Relaxed structures: R-3m NaErS2(10-14) on P-4m2 Ga2AsP(001) [zincblende (100)]

2 cells of NaErS2(10-14) on 4 of Ga2AsP(001), with [1-210] along [010]; the film is strained by +0.0% and −1.6% in the plane and +0.7% along its normal. The learned potential PET-MAD placed the film on the substrate, for up to three pairs of terminations. DFT then relaxed up to 6 Å on each side of the interface, with the rest of the substrate held and the rest of the film rigid, and the same atoms of each slab alone.

The interface (16 As, 14 Er, 32 Ga, 14 Na, 16 P and 28 S atoms), relaxed in r2SCAN+rVV10:
120
Lattice="0 7.8245 0 -7.8245 0 0 0 0 53.76" pbc="T T F"
Ga -5.868 0.003 7.046
Ga -1.956 3.915 7.046
As -3.592 0.006 7.159
As -0.322 0.004 7.165
As -7.504 3.918 7.159
As -4.234 3.916 7.165
Ga -3.911 1.96 8.691
Ga -0.001 1.961 8.687
Ga -7.823 5.872 8.691
Ga -3.913 5.873 8.687
P -5.869 1.95 10.064
P -1.954 1.963 10.064
P -5.866 5.875 10.064
P -1.957 5.862 10.064
Ga -5.868 0 11.395
Ga -1.956 0 11.395
Ga -5.868 3.912 11.395
Ga -1.956 3.912 11.395
As -3.912 0 12.834
As 0 0 12.834
As -3.912 3.912 12.834
As 0 3.912 12.834
Ga -3.912 1.956 14.273
Ga 0 1.956 14.273
Ga -3.912 5.868 14.273
Ga 0 5.868 14.273
P -5.868 1.956 15.615
P -1.956 1.956 15.615
P -5.868 5.868 15.615
P -1.956 5.868 15.615
Ga -5.868 0 16.956
Ga -1.956 0 16.956
Ga -5.868 3.912 16.956
Ga -1.956 3.912 16.956
As -3.912 0 18.395
As 0 0 18.395
As -3.912 3.912 18.395
As 0 3.912 18.395
Ga -3.912 1.956 19.834
Ga 0 1.956 19.834
Ga -3.912 5.868 19.834
Ga 0 5.868 19.834
P -5.868 1.956 21.176
P -1.956 1.956 21.176
P -5.868 5.868 21.176
P -1.956 5.868 21.176
Ga -5.878 0 22.53
Ga -1.939 0 22.528
Ga -5.876 3.912 22.511
Ga -1.939 3.912 22.517
As -3.91 3.91 23.928
As -7.816 3.91 23.958
As -7.821 7.823 23.988
As -3.905 7.823 23.955
Ga -7.762 1.973 25.426
Ga -3.956 1.973 25.393
Ga -7.762 5.848 25.426
Ga -3.956 5.847 25.393
P -5.851 1.764 26.819
P -1.944 2.156 26.752
P -1.944 5.663 26.751
P -5.85 6.056 26.819
Ga -2.323 7.822 27.268
Ga -5.499 3.909 27.473
S -3.714 7.821 29.312
S -4.006 3.909 29.461
Er -2.01 2.037 29.616
Er -2.01 5.779 29.615
Na -5.921 1.766 29.69
S -0.098 3.908 29.728
Na -5.921 6.051 29.69
S -0.231 7.821 29.72
S -2.02 1.98 32.325
S -2.02 5.836 32.325
Na -4.091 3.908 32.407
Er -0.125 3.908 32.424
Na -4.024 7.82 32.439
Er -0.182 7.82 32.419
S -6.108 1.926 32.521
S -6.108 5.89 32.521
S -0.117 3.908 35.14
S -0.117 7.82 35.14
Er -6.081 1.952 35.234
Na -2.169 1.952 35.234
Er -6.081 5.864 35.234
Na -2.169 5.864 35.234
S -4.22 3.908 35.328
S -4.22 7.82 35.328
S -6.047 1.952 37.948
S -6.047 5.864 37.948
Er -4.186 3.908 38.042
Na -0.274 3.908 38.042
Er -4.186 7.82 38.042
Na -0.274 7.82 38.042
S -2.325 1.952 38.136
S -2.325 5.864 38.136
Na -6.205 1.952 40.85
Er -2.292 1.952 40.85
S -4.153 3.908 40.756
Na -6.205 5.864 40.85
Er -2.292 5.864 40.85
S -4.153 7.82 40.756
S -0.431 3.908 40.944
S -0.431 7.82 40.944
S -2.266 1.952 43.607
S -2.266 5.864 43.607
S -6.314 1.951 43.721
Na -4.275 3.909 43.717
Er -0.404 3.908 43.71
S -6.314 5.864 43.721
Na -4.275 7.821 43.717
Er -0.404 7.821 43.71
Er -6.172 1.951 46.37
S -0.267 3.907 46.446
Er -6.172 5.863 46.37
S -0.267 7.819 46.446
Na -2.384 1.95 46.536
Na -2.384 5.862 46.536
S -4.409 3.905 46.678
S -4.409 7.818 46.678

The strained slab of R-3m NaErS2(10-14) alone (14 Er, 14 Na and 28 S atoms), relaxed in r2SCAN+rVV10:
56
Lattice="0 7.8245 0 -7.8245 0 0 0 0 30.72" pbc="T T F"
S -3.837 3.906 6.791
S -3.837 7.819 6.791
Na -5.896 1.95 6.895
Na -5.896 5.863 6.895
S -0.207 3.906 7.015
S -0.207 7.818 7.015
Er -2.1 1.95 7.108
Er -2.1 5.862 7.108
S -1.966 1.95 9.71
Na -4.033 3.906 9.707
Er -0.075 3.907 9.727
S -1.966 5.863 9.711
Na -4.033 7.82 9.708
Er -0.075 7.819 9.728
S -6.063 1.95 9.832
S -6.063 5.863 9.832
S -0.06 3.907 12.457
S -0.06 7.819 12.457
Er -6.023 1.951 12.551
Na -2.111 1.951 12.551
S -4.162 3.907 12.645
Er -6.023 5.863 12.551
Na -2.111 5.863 12.551
S -4.162 7.819 12.645
S -5.99 1.951 15.265
S -5.99 5.863 15.265
Er -4.129 3.907 15.359
Na -0.217 3.907 15.359
Er -4.129 7.819 15.359
Na -0.217 7.819 15.359
S -2.268 1.951 15.453
S -2.268 5.863 15.453
S -4.096 3.907 18.073
S -4.096 7.819 18.073
Na -6.147 1.951 18.167
Er -2.235 1.951 18.167
Na -6.147 5.863 18.167
Er -2.235 5.863 18.167
S -0.374 3.907 18.261
S -0.374 7.819 18.261
S -2.209 1.951 20.924
S -2.209 5.864 20.924
S -6.257 1.951 21.038
Na -4.218 3.908 21.034
Er -0.346 3.907 21.027
S -6.257 5.863 21.038
Na -4.218 7.82 21.034
Er -0.346 7.82 21.027
Er -6.115 1.95 23.687
Er -6.115 5.863 23.687
S -0.209 3.906 23.764
S -0.209 7.818 23.764
Na -2.326 1.949 23.853
Na -2.326 5.861 23.853
S -4.352 3.905 23.995
S -4.352 7.817 23.995

The interface (16 As, 14 Er, 32 Ga, 14 Na, 16 P and 28 S atoms), relaxed in r2SCAN+rVV10:
120
Lattice="0 7.8245 0 -7.8245 0 0 0 0 53.76" pbc="T T F"
Ga -3.915 1.956 7.01
Ga -0.003 5.868 7.01
P -6.097 1.96 7.127
P -1.734 1.958 7.125
P -5.646 5.87 7.125
P -2.185 5.872 7.127
Ga -5.87 0.002 8.553
Ga -1.961 0.001 8.556
Ga -5.873 3.914 8.556
Ga -1.958 3.914 8.553
As -0.003 0.003 10.016
As -3.916 3.915 10.016
As -0.002 3.91 10.017
As -3.914 7.822 10.017
Ga -3.912 1.956 11.441
Ga 0 1.956 11.441
Ga -3.912 5.868 11.441
Ga 0 5.868 11.441
P -5.868 1.956 12.782
P -1.956 1.956 12.782
P -5.868 5.868 12.782
P -1.956 5.868 12.782
Ga -5.868 0 14.124
Ga -1.956 0 14.124
Ga -5.868 3.912 14.124
Ga -1.956 3.912 14.124
As -3.912 0 15.563
As 0 0 15.563
As -3.912 3.912 15.563
As 0 3.912 15.563
Ga -3.912 1.956 17.002
Ga 0 1.956 17.002
Ga -3.912 5.868 17.002
Ga 0 5.868 17.002
P -5.868 1.956 18.343
P -1.956 1.956 18.343
P -5.868 5.868 18.343
P -1.956 5.868 18.343
Ga -5.868 0 19.685
Ga -1.956 0 19.685
Ga -5.868 3.912 19.685
Ga -1.956 3.912 19.685
As -3.912 0 21.124
As 0 0 21.124
As -3.912 3.912 21.124
As 0 3.912 21.124
Ga -3.894 1.956 22.57
Ga -0.006 1.956 22.551
Ga -3.893 5.868 22.564
Ga -0.006 5.868 22.576
P -5.876 1.955 23.88
P -1.936 1.955 23.911
P -5.848 5.868 23.896
P -1.958 5.868 23.93
Ga -5.908 0.012 25.24
Ga -5.908 3.899 25.24
Ga -1.893 0.012 25.277
Ga -1.893 3.899 25.276
As -3.898 0.301 26.707
As -3.897 3.608 26.707
As -7.803 4.21 26.776
As -7.804 7.524 26.776
Ga -4.326 5.867 27.243
Ga -7.399 1.955 27.437
S -5.678 5.866 29.348
S -5.953 1.954 29.491
Er -3.968 0.071 29.658
Er -3.968 3.836 29.658
Na -0.056 4.066 29.73
Na -0.056 7.666 29.73
S -2.066 1.954 29.769
S -2.179 5.866 29.758
S -3.978 0.021 32.36
Na -6.046 1.953 32.442
S -3.978 3.885 32.36
Er -2.086 1.953 32.461
Na -5.986 5.865 32.473
Er -2.134 5.865 32.456
S -0.241 3.932 32.559
S -0.241 7.798 32.559
S -2.076 1.953 35.177
S -2.076 5.865 35.177
Na -4.127 3.909 35.271
Er -0.215 3.909 35.271
Na -4.127 7.821 35.271
Er -0.215 7.821 35.271
S -6.178 1.953 35.365
S -6.178 5.865 35.365
S -0.182 3.909 37.985
S -0.182 7.821 37.985
Er -6.145 1.953 38.079
Na -2.233 1.953 38.079
Er -6.145 5.865 38.079
Na -2.233 5.865 38.079
S -4.284 3.909 38.173
S -4.284 7.821 38.173
S -6.112 1.953 40.793
S -6.112 5.865 40.793
Er -4.25 3.909 40.887
Na -0.339 3.909 40.887
Er -4.25 7.821 40.887
Na -0.339 7.821 40.887
S -2.389 1.953 40.981
S -2.389 5.865 40.981
S -4.225 3.91 43.644
S -4.225 7.822 43.644
Er -2.362 1.953 43.748
Er -2.362 5.866 43.748
Na -6.234 1.954 43.754
S -0.448 3.909 43.758
Na -6.234 5.866 43.754
S -0.448 7.821 43.758
Er -0.306 3.909 46.407
Er -0.306 7.821 46.407
S -2.225 1.952 46.483
S -2.225 5.864 46.483
Na -4.342 3.907 46.573
Na -4.342 7.819 46.573
S -6.368 1.951 46.715
S -6.368 5.863 46.715
